Relaxed surfaces of OMg3H4 (P3m1)

Miller indices refer to the conventional cell with roughly a = 3.0 Å, c = 11.2 Å. A slab's termination, or an adsorbate's site, needn't be the most stable one. Unless it was free, the lattice is the bulk crystal's, which may come from another functional.

A (0001) slab (4 H, 3 Mg and 1 O atoms), relaxed in r2SCAN with the first 2 atoms held:
8
Lattice="2.9929 0 0 -1.4965 2.5919 0 0 0 22.8955" pbc="T T F"
H 0 1.728 11.447
Mg 1.496 0.864 12.37
H 0 0 7.16
Mg 0 1.728 8.085
H 1.496 0.864 9.002
O 0 0 13.589
Mg 0 1.728 14.808
H 1.496 0.864 15.736

A (11-20) slab (28 H, 21 Mg and 7 O atoms), relaxed in r2SCAN with the first 24 atoms held:
56
Lattice="5.1839 0 0 0 11.3124 0 0 0 23.2987" pbc="T T F"
Mg 4.32 1.213 10.153
H 0.864 2.141 10.153
H 2.592 4.878 10.153
Mg 4.32 5.803 10.153
H 0.864 6.719 10.153
H 4.32 9.165 10.153
Mg 0.864 10.087 10.153
O 2.592 11.306 10.153
Mg 1.728 1.213 11.649
H 3.456 2.141 11.649
H 0 4.878 11.649
Mg 1.728 5.803 11.649
H 3.456 6.719 11.649
H 1.728 9.165 11.649
Mg 3.456 10.087 11.649
O 0 11.306 11.649
Mg 4.32 1.213 13.146
H 0.864 2.141 13.146
H 2.592 4.878 13.146
Mg 4.32 5.803 13.146
H 0.864 6.719 13.146
H 4.32 9.165 13.146
Mg 0.864 10.087 13.146
O 2.592 11.306 13.146
H 0.49 2.022 6.887
H 4.615 9.373 6.874
H 0.757 6.517 7.023
H 2.81 4.838 7.069
O 2.57 0.012 7.27
Mg 4.124 1.181 7.271
Mg 4.369 5.691 7.3
Mg 1.018 10.151 7.262
Mg 1.658 1.238 8.599
Mg 1.755 5.755 8.551
H 3.483 6.727 8.645
Mg 3.504 10.085 8.588
O 5.175 0.005 8.662
H 3.37 2.197 8.684
H 0.032 4.785 8.741
H 1.787 9.114 8.651
O 5.175 0.005 14.636
H 3.37 2.197 14.614
H 0.032 4.785 14.558
H 1.787 9.114 14.648
Mg 1.658 1.238 14.7
Mg 1.755 5.755 14.747
H 3.483 6.727 14.653
Mg 3.504 10.085 14.711
O 2.57 0.012 16.029
Mg 4.124 1.181 16.027
Mg 4.369 5.691 15.998
Mg 1.018 10.151 16.036
H 2.81 4.838 16.229
H 0.757 6.517 16.276
H 0.49 2.022 16.412
H 4.615 9.373 16.425

A (0001) slab (4 H, 3 Mg and 1 O atoms), relaxed in r2SCAN with the first 2 atoms held:
8
Lattice="2.9929 0 0 -1.4965 2.5919 0 0 0 23.1871" pbc="T T F"
Mg 0 1.728 10.521
H 1.496 0.864 11.448
H 0 1.728 7.155
Mg 1.496 0.864 8.083
O 0 0 9.302
H 0 0 14.185
Mg 0 1.728 15.107
H 1.496 0.864 16.031

A (01-14) slab (24 H, 18 Mg and 6 O atoms), relaxed in r2SCAN with the first 19 atoms held:
48
Lattice="2.9929 0 0 0 15.3447 0 0 0 26.5232" pbc="T T F"
O 0 3.498 11.169
H 0 0.752 11.342
Mg 1.496 2.015 11.355
H 0 10.601 11.691
Mg 1.496 11.867 11.702
H 0 13.126 11.72
Mg 0 6.732 12.892
H 1.496 7.999 12.903
O 1.496 5.249 13.079
H 1.496 2.503 13.252
Mg 0 3.767 13.266
H 1.496 12.352 13.601
Mg 0 13.618 13.613
H 1.496 14.877 13.631
Mg 1.496 8.483 14.803
H 0 9.751 14.814
O 0 7 14.99
H 0 4.254 15.163
Mg 1.496 5.518 15.177
H 0 2.597 7.083
Mg 1.496 1.29 7.288
H 0 12.621 7.341
O 0 15.282 7.43
Mg 1.496 13.751 7.606
H 1.496 4.454 9.048
Mg 0 3.186 9.068
O 1.496 1.724 9.286
H 1.496 9.051 9.419
Mg 0 0.183 9.516
H 1.496 14.302 9.514
Mg 0 10.106 9.776
H 1.496 11.483 9.818
Mg 1.496 4.979 10.974
H 0 6.24 10.984
H 0 1.43 15.45
Mg 1.496 0.169 15.527
H 0 14.256 15.563
Mg 0 10.17 16.801
O 1.496 8.629 16.926
H 1.496 3.475 17.023
H 1.496 5.929 16.986
Mg 0 7.315 17.11
H 1.496 11.272 17.069
Mg 0 2.3 17.211
H 1.496 1.031 17.447
Mg 1.496 4.785 18.542
H 0 6.126 18.838
H 0 3.588 18.975

A (01-13) slab (20 H, 15 Mg and 5 O atoms), relaxed in r2SCAN with the first 16 atoms held:
40
Lattice="2.9929 0 0 -1.4965 13.7271 0 0 0 24.9611" pbc="T T F"
H 1.496 5.488 11.013
Mg 0 6.74 11.2
H 1.496 7.984 11.393
H 1.496 10.978 11.432
Mg 0 12.228 11.622
O 1.496 13.722 11.643
Mg 1.496 1.489 11.664
H 0 2.743 11.851
H 0 6.956 13.149
Mg 1.496 8.208 13.336
H 0 9.453 13.529
H 0 12.447 13.568
O 1.496 1.463 13.779
Mg 0 2.958 13.8
Mg 1.496 13.696 13.757
H 1.496 4.211 13.987
H 1.496 8.104 6.986
Mg 0 9.193 7.401
O 1.496 10.728 7.44
Mg 0 12.092 7.491
H 1.497 13.409 7.474
H 0 4.28 8.535
Mg 1.496 5.273 9.043
H 0 6.626 9.284
H 0 9.464 9.368
Mg 1.496 10.682 9.539
O 0 12.234 9.53
Mg 1.496 13.72 9.522
H 1.496 1.247 9.687
H 1.497 11.298 15.308
H 1.497 8.806 15.423
Mg 0 10.083 15.376
H 0 0.086 15.597
Mg 1.496 1.448 15.924
O 0 2.783 15.926
Mg 1.496 4.32 16.027
H 0 5.379 16.438
Mg 1.496 12.436 16.967
H 0 11.207 17.269
H 1.496 0.015 17.444
